Relaxed point defects in Ag2MgSiTe4 (I-42m)

Each is one defect in a periodic cell, named by the atoms that it adds and removes. Nearby atoms may have rearranged, and its site needn't be the most stable one. Unless it was free, the lattice is the bulk crystal's, which may come from another functional.

One Te vacancy (Ag12Mg6Si6Te23, charge +2), relaxed in r2SCAN+rVV10:
47
Lattice="3.1336 -9.4008 -6.2722 3.1336 9.4008 -6.2722 9.4008 -3.1336 6.2722" pbc="T T T"
Ag 6.296 -3.104 -9.406
Te 7.676 -4.851 -7.853
Te 4.761 -1.456 -7.836
Te 10.945 -1.423 -7.799
Te 4.871 4.677 -7.779
Si 6.242 -6.268 -6.328
Mg 9.377 -3.257 -6.334
Si 12.488 -0.037 -6.339
Mg 3.107 3.156 -6.197
Si 5.817 -0.47 -5.845
Te 13.955 -1.481 -4.857
Te 4.776 7.67 -4.872
Te 7.781 -7.519 -4.765
Te 11.156 -4.775 -4.786
Te 4.969 -4.663 -4.837
Te 7.834 -1.363 -4.808
Te 11.054 1.334 -4.757
Te 4.823 1.414 -4.661
Te 7.604 4.761 -4.748
Ag 6.66 -9.653 -3.667
Ag 2.881 -5.826 -3.687
Ag 9.533 -6.163 -3.092
Ag 6.363 -3.004 -3.099
Ag 12.502 -3.036 -3.137
Ag 3.038 -0.041 -3.088
Ag 12.563 2.999 -3.14
Ag 9.271 6.233 -3.094
Ag 9.402 0.037 -2.989
Ag 6.31 3.068 -3.021
Te 10.798 -8.031 -1.571
Te 10.815 4.5 -1.597
Te 8.042 -4.49 -1.533
Te 4.572 -1.692 -1.494
Te 1.641 1.72 -1.54
Te 10.892 -1.645 -1.449
Te 7.927 1.642 -1.402
Si 3.131 -3.18 -0.058
Mg 12.442 -6.353 -0.05
Si 9.453 -3.091 0.024
Si 9.412 3.122 0.005
Mg 6.22 -0.023 0.112
Mg 6.851 -5.686 0.614
Te 10.828 -4.623 1.504
Te 7.925 -1.776 1.552
Te 10.843 1.736 1.551
Ag 9.377 -0.017 3.042
Mg 9.368 -3.166 6.149

One Te vacancy (Ag12Mg6Si6Te23, charge -2), loosely relaxed in r2SCAN+rVV10:
47
Lattice="3.1336 -9.4008 -6.2722 3.1336 9.4008 -6.2722 9.4008 -3.1336 6.2722" pbc="T T T"
Mg 6.303 0.068 -12.367
Ag 6.286 -2.954 -9.402
Ag 8.963 0.742 -9.094
Ag 7.025 2.686 -9.086
Te 10.923 -1.235 -7.94
Te 4.995 4.604 -7.892
Te 7.727 -4.738 -7.796
Te 5.01 -1.198 -7.706
Mg 8.613 2.328 -6.79
Mg 3.246 -3.002 -6.392
Si 6.301 -6.225 -6.313
Mg 9.398 -3.008 -6.251
Si 6.265 6.174 -6.265
Si 6.577 0.296 -6.153
Mg 3.205 3.078 -6.24
Te 10.906 1.508 -4.968
Te 4.766 -4.849 -4.856
Te 7.785 4.63 -4.949
Te 7.718 -7.71 -4.835
Te 11.147 -4.753 -4.783
Te 14.015 -1.226 -4.692
Te 5.005 7.796 -4.681
Te 7.665 -1.522 -4.628
Te 4.758 1.389 -4.625
Ag 9.368 -6.183 -3.187
Ag 9.477 -0.045 -3.167
Ag 6.248 3.18 -3.152
Ag 6.25 -3.325 -3.082
Ag 12.637 -3.068 -3.144
Ag 3.017 -0.097 -3.084
Ag 12.496 2.948 -3.116
Ag 9.247 6.245 -3.135
Te 10.85 -7.911 -1.552
Te 4.562 -1.764 -1.524
Te 10.847 -1.734 -1.461
Te 1.662 1.715 -1.505
Te 8.011 1.718 -1.546
Te 10.906 4.638 -1.511
Te 7.844 -4.757 -1.384
Mg 6.278 -0.017 -0.066
Si 9.351 -9.351 -0.043
Si 9.335 -3.234 -0.036
Si 9.438 3.172 -0.018
Te 10.795 -4.678 1.489
Te 7.927 -1.742 1.499
Te 10.916 1.761 1.5
Ag 9.395 0.025 3.057

One Te vacancy (Ag12Mg6Si6Te23, charge +1, atomic moments summing to 0.6 μB), relaxed in r2SCAN+rVV10:
47
Lattice="3.1336 -9.4008 -6.2722 3.1336 9.4008 -6.2722 9.4008 -3.1336 6.2722" pbc="T T T"
Ag 6.229 -3.112 -9.369
Te 7.656 -4.856 -7.838
Te 4.704 -1.458 -7.834
Te 11.007 -1.515 -7.815
Te 4.834 4.746 -7.801
Si 6.229 -6.287 -6.32
Mg 9.333 -3.257 -6.285
Si 12.483 -0.034 -6.349
Mg 3.178 3.113 -6.172
Si 5.419 -0.935 -5.437
Te 7.898 -1.236 -4.982
Te 13.964 -1.47 -4.863
Te 10.956 1.351 -4.872
Te 7.644 4.63 -4.889
Te 11.123 -4.826 -4.788
Te 4.978 -4.67 -4.823
Te 4.785 7.616 -4.837
Te 7.764 -7.547 -4.748
Te 4.928 1.452 -4.747
Ag 2.872 -5.806 -3.665
Ag 6.668 -9.694 -3.624
Ag 12.497 -3.062 -3.198
Ag 6.426 -2.806 -3.23
Ag 3.126 0.044 -3.209
Ag 12.475 2.986 -3.228
Ag 9.262 6.124 -3.207
Ag 9.426 -6.105 -3.032
Ag 9.395 0.011 -3.012
Ag 6.301 3.109 -3.017
Te 10.761 -8.009 -1.589
Te 10.81 4.49 -1.572
Te 7.939 -4.427 -1.492
Te 4.561 -1.657 -1.513
Te 10.943 -1.613 -1.485
Te 1.648 1.669 -1.528
Te 7.915 1.627 -1.434
Mg 12.482 -6.34 -0.114
Si 3.168 -3.18 -0.059
Si 9.484 -3.063 -0.058
Si 9.385 3.073 0.009
Mg 6.213 -0.029 0.108
Mg 7.322 -5.24 1.11
Te 10.814 -4.611 1.476
Te 7.964 -1.782 1.545
Te 10.845 1.688 1.525
Ag 9.387 -0.016 3.106
Mg 9.394 -3.186 6.195

One Te vacancy (Ag12Mg6Si6Te23, charge -1, atomic moments summing to 0.5 μB), relaxed in r2SCAN+rVV10:
47
Lattice="3.1336 -9.4008 -6.2722 3.1336 9.4008 -6.2722 9.4008 -3.1336 6.2722" pbc="T T T"
Mg 6.25 0.047 -12.505
Ag 6.331 -3.079 -9.518
Te 10.774 -1.153 -7.913
Te 5.014 4.687 -7.92
Te 7.705 -4.865 -7.832
Te 4.821 -1.521 -7.815
Ag 8.491 0.741 -7.707
Si 6.47 -0.055 -6.463
Si 6.302 -6.337 -6.297
Mg 9.393 -3.133 -6.334
Si 12.436 0.019 -6.325
Mg 3.238 3.082 -6.343
Te 4.951 1.351 -4.91
Te 10.981 1.517 -4.862
Te 4.705 -5.043 -4.791
Te 11.13 -4.832 -4.839
Te 13.98 -1.253 -4.767
Te 7.727 4.849 -4.833
Te 4.954 7.807 -4.752
Te 7.499 -7.863 -4.689
Te 7.644 -1.589 -4.747
Ag 9.371 -6.369 -3.354
Ag 6.128 -3.329 -3.181
Ag 12.651 -3.129 -3.24
Ag 9.394 -0.072 -3.226
Ag 3.21 -0.01 -3.225
Ag 6.276 3.106 -3.233
Ag 12.544 3.054 -3.121
Ag 9.234 6.404 -3.074
Ag 4.167 -6.343 -2.296
Te 10.797 -7.968 -1.57
Te 8.055 -4.582 -1.611
Te 10.897 -1.713 -1.558
Te 1.713 1.66 -1.586
Te 7.953 1.652 -1.556
Te 10.828 4.635 -1.575
Te 4.603 -1.719 -1.54
Mg 6.182 -6.206 -0.277
Si 9.42 3.113 -0.078
Mg 12.515 -6.321 -0.018
Si 3.096 -3.117 -0.034
Si 9.42 -3.129 -0.046
Mg 6.216 0.033 0.042
Te 10.909 1.687 1.408
Te 10.835 -4.593 1.486
Te 7.956 -1.71 1.49
Ag 9.431 0.026 3.08

One Te vacancy (Ag12Mg6Si6Te23, charge -3, atomic moments summing to 0.5 μB), relaxed in r2SCAN+rVV10:
47
Lattice="3.1336 -9.4008 -6.2722 3.1336 9.4008 -6.2722 9.4008 -3.1336 6.2722" pbc="T T T"
Mg 6.305 0.085 -12.324
Ag 6.301 -2.917 -9.422
Ag 8.914 0.712 -9.085
Ag 6.967 2.621 -9.072
Te 10.895 -1.228 -7.982
Te 5.006 4.571 -7.92
Te 7.726 -4.747 -7.83
Te 4.937 -1.279 -7.671
Mg 8.61 2.337 -6.823
Si 6.304 -6.22 -6.317
Mg 3.188 -3.063 -6.349
Mg 9.393 -2.996 -6.308
Si 12.441 0.054 -6.281
Mg 3.227 3.086 -6.261
Si 6.538 0.264 -6.209
Si 6.268 6.133 -6.21
Te 10.838 1.589 -4.99
Te 7.88 4.556 -4.964
Te 7.716 -7.692 -4.818
Te 4.779 -4.865 -4.83
Te 11.156 -4.711 -4.803
Te 7.687 -1.514 -4.654
Te 14.092 -1.226 -4.675
Te 4.989 7.896 -4.651
Te 4.758 1.387 -4.632
Ag 9.4 -6.152 -3.209
Ag 12.687 -3.045 -3.158
Ag 9.491 -0.012 -3.181
Ag 6.28 3.178 -3.18
Ag 6.26 -3.291 -3.097
Ag 3.035 -0.113 -3.078
Ag 12.482 2.912 -3.095
Ag 9.241 6.223 -3.124
Te 10.826 -7.911 -1.552
Te 4.569 -1.776 -1.497
Te 10.873 -1.708 -1.478
Te 1.666 1.715 -1.506
Te 8.001 1.709 -1.512
Te 10.916 4.632 -1.489
Te 7.864 -4.73 -1.4
Si 9.352 -3.217 -0.05
Mg 6.26 -0.029 -0.038
Si 9.44 3.174 -0.007
Te 10.776 -4.677 1.511
Te 7.933 -1.743 1.51
Te 10.929 1.761 1.501
Ag 9.394 0.038 3.067

One Si vacancy (Ag12Mg6Si5Te24, charge -4), relaxed in r2SCAN+rVV10:
47
Lattice="3.1336 -9.4008 -6.2722 3.1336 9.4008 -6.2722 9.4008 -3.1336 6.2722" pbc="T T T"
Mg 6.244 -0.003 -12.321
Ag 6.106 -3.064 -9.333
Te 7.677 -4.786 -7.765
Te 11.064 -1.449 -7.769
Te 4.823 4.799 -7.757
Te 4.868 -1.369 -7.669
Te 7.666 1.38 -7.694
Mg 9.306 3.03 -6.396
Si 6.249 -6.236 -6.283
Si 12.516 -0.027 -6.242
Mg 9.295 -3.066 -6.109
Mg 3.224 3.051 -6.083
Te 7.763 -7.73 -4.878
Te 7.656 -1.376 -4.881
Te 4.888 1.374 -4.861
Te 4.837 -4.771 -4.803
Te 11.091 -4.837 -4.815
Te 11.077 1.431 -4.754
Te 7.714 4.815 -4.764
Te 4.878 7.68 -4.659
Te 13.939 -1.384 -4.63
Ag 9.39 -6.263 -3.159
Ag 6.452 -3.095 -3.208
Ag 9.396 -0.221 -3.209
Ag 3.171 0.192 -3.169
Ag 6.069 3.123 -3.211
Ag 6.263 -9.217 -3.094
Ag 3.334 -6.272 -3.07
Ag 12.56 -3.28 -3.059
Ag 12.547 3.123 -3.131
Te 8.002 1.725 -1.689
Te 4.541 -1.73 -1.62
Te 10.82 -7.973 -1.49
Te 7.95 -4.611 -1.456
Te 10.877 4.607 -1.456
Te 10.89 -1.694 -1.449
Te 1.611 1.655 -1.425
Mg 12.603 -6.174 -0.17
Mg 6.283 0.007 -0.226
Si 3.14 -3.13 0.001
Si 9.431 -3.15 -0.002
Si 9.369 3.101 -0.045
Te 7.932 -1.666 1.441
Te 10.859 -4.56 1.532
Te 10.827 1.697 1.469
Ag 6.27 -3.115 3.138
Ag 9.396 -0.004 3.129

One Si vacancy (Ag12Mg6Si5Te24, charge -3, atomic moments summing to 0.6 μB), relaxed in r2SCAN+rVV10:
47
Lattice="3.1336 -9.4008 -6.2722 3.1336 9.4008 -6.2722 9.4008 -3.1336 6.2722" pbc="T T T"
Mg 6.257 0.003 -12.339
Ag 6.086 -3.029 -9.347
Te 7.66 -4.779 -7.818
Te 11.059 -1.423 -7.783
Te 4.849 4.778 -7.763
Te 4.866 -1.368 -7.612
Te 7.654 1.36 -7.61
Mg 9.338 3.049 -6.399
Si 6.255 -6.244 -6.299
Mg 9.277 -3.028 -6.187
Si 12.521 -0.028 -6.232
Si 6.266 6.26 -6.25
Mg 3.237 3.028 -6.146
Te 7.757 -7.717 -4.874
Te 4.842 -4.786 -4.815
Te 11.072 -4.811 -4.839
Te 7.627 -1.356 -4.846
Te 4.887 1.352 -4.809
Te 11.084 1.436 -4.752
Te 7.729 4.817 -4.762
Te 13.95 -1.394 -4.628
Te 4.881 7.693 -4.649
Ag 9.412 -6.269 -3.167
Ag 6.386 -3.088 -3.192
Ag 9.388 -0.178 -3.196
Ag 3.144 0.136 -3.161
Ag 6.121 3.122 -3.205
Ag 6.238 -9.178 -3.078
Ag 3.368 -6.312 -3.063
Ag 12.582 -3.318 -3.069
Ag 12.553 3.108 -3.114
Te 8.006 1.731 -1.651
Te 4.526 -1.73 -1.586
Te 10.818 -7.987 -1.498
Te 7.958 -4.595 -1.502
Te 10.891 -1.714 -1.492
Te 1.617 1.663 -1.452
Te 10.891 4.614 -1.461
Mg 12.572 -6.197 -0.158
Mg 6.281 0.005 -0.196
Si 9.421 -3.15 -0.013
Si 9.386 3.123 -0.039
Te 7.935 -1.673 1.44
Te 10.841 -4.572 1.517
Te 10.845 1.693 1.461
Ag 9.394 0.001 3.111
Ag 6.271 -3.11 3.152

One interstitial Te atom (Ag12Mg6Si6Te25, charge -2), loosely relaxed in r2SCAN+rVV10:
49
Lattice="3.1336 -9.4008 -6.2722 3.1336 9.4008 -6.2722 9.4008 -3.1336 6.2722" pbc="T T T"
Ag 6.171 3.19 -9.313
Ag 9.399 0.018 -9.233
Te 5.2 -1.606 -7.798
Te 10.998 -1.563 -7.656
Te 7.676 1.521 -7.686
Te 4.84 4.967 -7.654
Te 7.753 -4.863 -7.371
Si 6.196 -6.403 -6.156
Mg 15.515 -3.171 -6.165
Si 12.466 -0.061 -6.232
Si 6.203 0.082 -6.202
Mg 9.271 3.058 -6.026
Mg 9.369 -3.065 -5.877
Mg 3.279 4.089 -5.453
Te 4.381 1.45 -5.053
Te 4.699 -4.877 -4.795
Te 11.126 -4.943 -4.835
Te 4.911 7.796 -4.775
Te 7.721 -7.83 -4.717
Te 11.269 1.585 -4.746
Te 7.587 4.895 -4.665
Te 13.883 -1.46 -4.634
Te 7.659 -1.257 -4.578
Ag 5.502 3.405 -3.537
Ag 9.196 0.636 -3.309
Ag 6.34 -3.298 -3.25
Ag 3.752 5.891 -3.249
Ag 9.498 -6.364 -3.12
Ag 12.763 -3.543 -3.098
Ag 3.142 -0.117 -3.146
Te 10.535 -2.296 -2.093
Te 7.432 2.134 -1.86
Te 10.835 -8.276 -1.613
Te 4.753 -1.682 -1.582
Te 7.75 -4.908 -1.518
Te 10.791 4.602 -1.476
Te 1.692 1.489 -1.406
Te 10.449 0.493 -0.734
Mg 12.598 -6.396 -0.414
Si 9.337 -3.413 -0.221
Mg 6.43 0.135 -0.19
Si 9.398 2.819 -0.129
Si 3.262 -2.995 -0.043
Te 10.952 -4.697 1.276
Te 7.997 -1.803 1.314
Te 10.586 2.184 2.465
Ag 9.59 -0.32 3.004
Ag 6.297 -3.068 3.102
Ag 9.54 -6.022 3.23

One interstitial Te atom (Ag12Mg6Si6Te25, charge -1, atomic moments summing to 0.6 μB), loosely relaxed in r2SCAN+rVV10:
49
Lattice="3.1336 -9.4008 -6.2722 3.1336 9.4008 -6.2722 9.4008 -3.1336 6.2722" pbc="T T T"
Ag 6.935 -3.44 -9.333
Ag 9.371 -0.012 -9.276
Ag 6.213 3.185 -9.327
Te 5.086 -1.674 -7.832
Te 4.884 5.035 -7.78
Te 11.039 -1.526 -7.72
Te 7.65 1.469 -7.736
Te 7.895 -5.097 -7.485
Si 6.172 0.034 -6.253
Si 6.175 -6.398 -6.186
Mg 15.504 -3.177 -6.186
Si 12.435 -0.033 -6.217
Mg 9.318 -3.067 -6.094
Mg 9.282 3.06 -6.12
Mg 3.664 4.281 -5.392
Te 4.324 1.45 -5.213
Te 11.021 -4.891 -4.904
Te 4.731 -4.854 -4.798
Te 4.889 7.758 -4.802
Te 7.671 -7.8 -4.7
Te 13.903 -1.418 -4.662
Te 7.635 -1.338 -4.697
Te 11.032 1.396 -4.671
Te 7.607 4.893 -4.743
Ag 5.706 3.176 -3.646
Ag 12.783 -3.56 -3.289
Ag 9.404 -6.257 -3.167
Ag 6.294 -3.24 -3.218
Ag 3.14 -0.013 -3.195
Ag 9.356 -0.019 -2.926
Te 7.598 1.867 -1.978
Te 10.725 -2.182 -1.883
Te 4.737 -1.582 -1.603
Te 10.735 -8.08 -1.533
Te 7.778 -4.776 -1.482
Te 10.787 4.577 -1.503
Te 1.65 1.519 -1.432
Te 10.616 0.46 -0.281
Mg 12.502 -6.321 -0.192
Si 9.347 2.867 -0.18
Si 9.288 -3.273 -0.111
Si 3.275 -2.963 -0.103
Mg 6.371 0.158 -0.122
Te 10.834 -4.63 1.39
Te 7.969 -1.681 1.427
Te 10.692 2.241 2.269
Ag 9.345 -6.183 3.094
Ag 6.283 -3.103 3.083
Ag 9.475 -0.098 3.22

One interstitial Ag atom (Ag13Mg6Si6Te24, charge +1), relaxed in r2SCAN+rVV10:
49
Lattice="3.1336 -9.4008 -6.2722 3.1336 9.4008 -6.2722 9.4008 -3.1336 6.2722" pbc="T T T"
Ag 6.461 -3.016 -9.211
Te 11 -1.39 -7.76
Te 7.672 1.43 -7.778
Te 4.806 4.824 -7.786
Te 7.788 -4.862 -7.738
Te 4.799 -1.458 -7.723
Si 6.266 -6.285 -6.297
Si 12.522 -0.01 -6.279
Mg 3.164 3.134 -6.257
Mg 9.397 3.066 -6.27
Mg 9.368 -3.086 -6.209
Si 6.264 -0.005 -6.247
Te 7.704 -7.714 -4.783
Te 4.87 -4.827 -4.78
Te 14.043 -1.368 -4.786
Te 4.77 1.385 -4.753
Te 7.76 4.864 -4.81
Te 4.822 7.716 -4.798
Te 11.078 -4.803 -4.738
Te 7.726 -1.37 -4.696
Te 11.075 1.386 -4.737
Ag 6.154 3.235 -3.358
Ag 12.734 -3.198 -3.29
Ag 6.217 -9.361 -3.182
Ag 6.295 -3.129 -3.159
Ag 12.502 3.101 -3.153
Ag 9.419 -6.306 -3.142
Ag 3.183 -6.202 -3.113
Ag 3.088 -0.024 -3.09
Ag 9.258 6.241 -2.969
Ag 9.431 0.009 -2.947
Te 10.846 -8.021 -1.551
Te 1.662 1.749 -1.581
Te 7.928 -4.646 -1.547
Te 10.923 -1.867 -1.529
Te 4.564 -1.721 -1.543
Te 7.87 1.85 -1.55
Te 10.872 4.602 -1.521
Mg 12.507 -6.344 0.004
Si 9.388 -3.278 -0.012
Si 3.126 -3.137 -0.017
Mg 0.028 0.049 -0.027
Mg 6.211 -0.012 -0.031
Ag 9.433 0.027 0.004
Si 9.402 3.23 0.001
Te 10.846 -4.632 1.527
Te 7.877 -1.847 1.502
Te 10.945 1.883 1.555
Ag 9.39 0.015 2.933

One interstitial Si atom (Ag12Mg6Si7Te24, charge +4), relaxed in r2SCAN+rVV10:
49
Lattice="3.1336 -9.4008 -6.2722 3.1336 9.4008 -6.2722 9.4008 -3.1336 6.2722" pbc="T T T"
Ag 9.083 -0.106 -9.498
Ag 6.438 -3.075 -9.079
Te 4.844 4.826 -7.853
Te 10.984 -1.286 -7.834
Te 7.642 1.436 -7.786
Te 7.872 -4.93 -7.704
Te 4.732 -1.438 -7.699
Mg 3.159 -9.302 -6.262
Si 6.242 -6.257 -6.276
Mg 9.452 -3.051 -6.287
Si 6.307 -0.033 -6.257
Si 12.505 0.005 -6.288
Si 6.249 6.223 -6.294
Mg 3.527 3.086 -6.212
Te 7.88 4.898 -4.852
Te 4.837 -4.814 -4.789
Te 13.998 -1.356 -4.788
Te 11.123 1.476 -4.763
Te 4.651 7.547 -4.835
Te 7.504 -7.757 -4.694
Te 11.061 -4.784 -4.705
Te 7.685 -1.515 -4.748
Te 4.944 1.345 -4.635
Ag 9.393 -6.433 -3.295
Ag 12.744 -3.18 -3.278
Ag 9.416 -0.025 -3.295
Ag 6.284 3.316 -3.345
Ag 3.18 -6.236 -3.164
Ag 6.305 -3.231 -3.127
Ag 3.185 -0.031 -3.083
Ag 12.515 3.128 -3.12
Ag 9.234 6.335 -2.999
Te 8.021 -4.682 -1.61
Te 4.558 -1.808 -1.571
Te 1.739 1.686 -1.562
Te 10.887 4.696 -1.581
Te 10.786 -7.889 -1.473
Te 10.843 -1.641 -1.382
Te 8.012 1.674 -1.41
Mg 6.287 -6.351 -0.08
Si 9.376 -3.361 -0.011
Mg 5.884 0.023 -0.02
Si 9.428 0.028 -0.005
Si 9.431 3.416 -0.02
Mg 12.483 -6.288 0.09
Te 7.961 -1.594 1.378
Te 10.842 1.674 1.395
Te 10.835 -4.549 1.606
Ag 9.376 0.059 3.337

Te in place of one Ag atom (Ag11Mg6Si6Te25, charge +3), loosely relaxed in r2SCAN+rVV10:
48
Lattice="3.1336 -9.4008 -6.2722 3.1336 9.4008 -6.2722 9.4008 -3.1336 6.2722" pbc="T T T"
Ag 6.305 -3.139 -9.38
Te 7.71 -4.827 -7.754
Te 4.85 -1.439 -7.815
Te 11.09 -1.484 -7.748
Te 7.863 1.286 -7.664
Te 4.618 4.926 -7.669
Si 6.321 -6.379 -6.347
Mg 9.406 -3.174 -6.203
Si 6.227 -0.077 -6.203
Te 4.938 -4.686 -4.949
Te 13.891 -1.56 -4.87
Te 7.744 -7.685 -4.747
Te 11.163 -4.814 -4.743
Te 7.697 -1.479 -4.717
Te 4.873 1.432 -4.726
Te 11.094 1.38 -4.699
Te 7.693 4.821 -4.725
Te 4.848 7.684 -4.74
Ag 6.358 -9.445 -3.194
Te 3.127 -6.162 -3.158
Ag 9.461 -6.228 -3.151
Ag 3.117 0.015 -3.167
Ag 12.508 -3.122 -3.054
Ag 9.336 0.001 -3.093
Ag 6.273 3.146 -3.1
Ag 6.249 -3.141 -3.045
Te 10.846 -7.997 -1.572
Te 1.665 1.709 -1.576
Te 7.951 -4.629 -1.523
Te 4.526 -1.682 -1.528
Te 10.774 -1.706 -1.514
Te 7.95 1.719 -1.494
Te 10.831 4.615 -1.51
Si 9.355 -9.333 -0.06
Mg 12.4 -6.165 -0.132
Mg 0.129 -0.078 -0.084
Si 9.344 -3.15 -0.01
Si 3.193 -3.111 0.049
Mg 6.268 -0.009 -0.009
Si 9.428 3.132 -0.003
Mg 6.342 -6.214 0.119
Mg 12.423 -0.166 0.107
Te 10.826 -4.542 1.487
Te 7.949 -1.689 1.492
Te 10.897 1.736 1.504
Ag 9.42 0.025 3.03
Ag 9.327 -6.183 3.057
Ag 6.277 -3.108 3.107

Te in place of one Ag atom (Ag11Mg6Si6Te25, charge +1), loosely relaxed in r2SCAN+rVV10:
48
Lattice="3.1336 -9.4008 -6.2722 3.1336 9.4008 -6.2722 9.4008 -3.1336 6.2722" pbc="T T T"
Ag 6.296 -3.12 -9.347
Te 7.721 -4.905 -7.853
Te 4.705 -1.473 -7.845
Te 11.039 -1.548 -7.824
Te 4.821 4.781 -7.64
Te 7.949 1.037 -7.35
Si 6.195 -6.279 -6.378
Si 12.428 -0.01 -6.357
Mg 9.35 -3.214 -6.273
Mg 15.501 -3.008 -6.273
Si 6.117 -0.253 -6.152
Mg 9.313 3.281 -6.165
Si 6.238 6.375 -6.143
Te 4.83 -4.619 -5.042
Te 7.638 -7.603 -4.772
Te 11.222 -4.77 -4.818
Te 14.074 -1.077 -4.803
Te 11.058 1.461 -4.795
Te 4.694 7.807 -4.77
Te 7.681 -1.559 -4.657
Te 4.83 1.381 -4.732
Te 7.656 4.947 -4.625
Ag 12.762 -2.971 -3.379
Ag 9.411 -6.099 -3.277
Ag 6.314 -9.427 -3.225
Ag 9.461 -0.039 -3.155
Ag 3.07 -0.004 -3.143
Ag 6.333 3.047 -3.149
Ag 6.162 -3.172 -3.022
Te 3.925 -6.008 -2.426
Te 10.655 -8.002 -1.707
Te 10.851 -1.834 -1.611
Te 1.601 1.684 -1.574
Te 7.911 -4.625 -1.507
Te 4.497 -1.661 -1.47
Te 7.983 1.619 -1.51
Te 10.944 4.482 -1.544
Mg 12.263 -6.294 -0.211
Si 9.359 -3.161 -0.043
Mg 12.398 -0.214 0.042
Mg 6.212 0.037 0.04
Si 9.432 3.093 -0.047
Te 10.817 -4.581 1.47
Te 7.975 -1.67 1.457
Te 10.915 1.709 1.472
Ag 9.495 -6.385 3.074
Ag 9.409 0.068 3.06
Ag 6.439 -3.125 3.187

Te in place of one Mg atom (Ag12Mg5Si6Te25, charge +2), relaxed in r2SCAN+rVV10:
48
Lattice="3.1336 -9.4008 -6.2722 3.1336 9.4008 -6.2722 9.4008 -3.1336 6.2722" pbc="T T T"
Te 6.289 0.002 -12.466
Ag 6.305 -3.109 -9.355
Ag 9.416 0.028 -9.353
Ag 6.278 3.134 -9.383
Te 7.688 -4.881 -7.79
Te 11.1 -1.468 -7.787
Te 4.822 -1.441 -7.789
Te 7.703 1.446 -7.765
Te 4.798 4.834 -7.809
Mg 9.38 -3.138 -6.275
Si 6.265 -0.011 -6.272
Mg 3.134 3.122 -6.272
Si 6.286 -6.252 -6.201
Te 7.717 -7.723 -4.753
Te 4.809 -4.835 -4.751
Te 11.08 -4.82 -4.756
Te 7.696 -1.456 -4.776
Te 4.848 1.453 -4.77
Te 11.06 1.424 -4.739
Te 7.706 4.818 -4.739
Te 5.019 7.561 -4.656
Te 13.799 -1.308 -4.641
Ag 6.28 -3.148 -3.151
Ag 3.167 -0.025 -3.197
Ag 9.407 -6.27 -3.125
Ag 12.49 -3.161 -3.084
Ag 9.363 -0.03 -3.145
Ag 6.277 3.114 -3.133
Te 1.764 1.746 -1.627
Te 10.738 4.493 -1.616
Te 10.853 -7.967 -1.521
Te 7.951 -4.587 -1.522
Te 4.59 -1.697 -1.541
Te 10.826 -1.676 -1.509
Te 7.995 1.709 -1.534
Si 9.338 -9.337 -0.054
Si 3.211 -3.209 -0.083
Mg 6.273 -6.261 0.004
Mg 12.535 -6.266 -0.005
Si 9.4 -3.149 -0.025
Mg 6.266 -0.001 -0.022
Si 9.364 3.096 0.069
Te 10.842 -4.569 1.487
Te 7.983 -1.671 1.468
Te 10.895 1.732 1.533
Ag 9.401 -6.259 3.069
Ag 6.287 -3.085 3.063
Ag 9.393 0.029 3.08

Te in place of one Mg atom (Ag12Mg5Si6Te25, charge +1, atomic moments summing to 0.6 μB), loosely relaxed in r2SCAN+rVV10:
48
Lattice="3.1336 -9.4008 -6.2722 3.1336 9.4008 -6.2722 9.4008 -3.1336 6.2722" pbc="T T T"
Ag 6.301 -3.092 -9.428
Ag 9.367 -0.005 -9.442
Te 7.754 -4.791 -7.807
Te 4.82 -1.442 -7.816
Te 11.088 -1.414 -7.836
Te 7.678 1.431 -7.833
Te 4.814 4.781 -7.825
Mg 3.138 -3.104 -6.266
Mg 9.437 -3.092 -6.28
Si 6.262 -0.005 -6.301
Si 6.37 -6.17 -6.209
Te 3.255 -9.28 -6.134
Te 4.83 -4.812 -4.756
Te 11.077 -4.829 -4.763
Te 7.709 -1.431 -4.8
Te 13.758 -1.27 -4.754
Te 4.84 1.436 -4.776
Te 5.028 7.514 -4.778
Te 7.722 -7.687 -4.728
Te 11.005 1.508 -4.741
Te 7.786 4.744 -4.741
Ag 3.115 -6.289 -3.196
Ag 6.285 -3.112 -3.166
Ag 3.153 -0.016 -3.16
Ag 9.421 -6.25 -3.11
Ag 12.521 -3.138 -3.14
Ag 9.374 -0.02 -3.134
Ag 6.282 3.102 -3.135
Ag 12.513 3.159 -3.125
Te 10.85 -7.938 -1.501
Te 7.955 -4.555 -1.53
Te 4.58 -1.725 -1.525
Te 10.833 -1.696 -1.51
Te 7.884 1.598 -1.489
Te 1.841 1.804 -1.546
Te 10.721 4.442 -1.477
Si 9.266 -9.268 -0.055
Mg 6.259 -6.277 -0.08
Si 3.253 -3.306 -0.076
Si 9.398 -3.144 -0.002
Mg 12.523 -0.017 0.004
Mg 6.22 -0.072 0.061
Si 9.296 3.018 0.051
Te 10.832 -4.573 1.518
Te 7.982 -1.712 1.537
Te 10.85 1.685 1.543
Ag 6.31 -3.153 3.158
Ag 9.398 -0.003 3.153
